Relaxed crystal structures

RbLi2NbS4 (I-42m), relaxed in r2SCAN:
{"group": "I-42m", "cell": {"a": 6.772, "c": 8.672}, "sites": [["Li", "4d", 0, 0.5, 0.25], ["Rb", "2b", 0, 0, 0.5], ["Nb", "2a", 0, 0, 0], ["S", "8i", 0.1925, 0.1925, 0.1557]]}

Li2RaSnS4 (I-42m), relaxed in r2SCAN:
{"group": "I-42m", "cell": {"a": 6.855, "c": 8.508}, "sites": [["Li", "4d", 0, 0.5, 0.25], ["Ra", "2b", 0, 0, 0.5], ["Sn", "2a", 0, 0, 0], ["S", "8i", 0.1995, 0.1995, 0.1672]]}

RbLi2SbS4 (I-42m), relaxed in r2SCAN:
{"group": "I-42m", "cell": {"a": 6.815, "c": 8.66}, "sites": [["Li", "4d", 0, 0.5, 0.25], ["Rb", "2b", 0, 0, 0.5], ["Sb", "2a", 0, 0, 0], ["S", "8i", 0.1969, 0.1969, 0.159]]}

RbLi2SbS4 (I-42m), relaxed in PBEsol:
{"group": "I-42m", "cell": {"a": 6.751, "c": 8.536}, "sites": [["Li", "4d", 0, 0.5, 0.25], ["Rb", "2b", 0, 0, 0.5], ["Sb", "2a", 0, 0, 0], ["S", "8i", 0.199, 0.199, 0.1621]]}
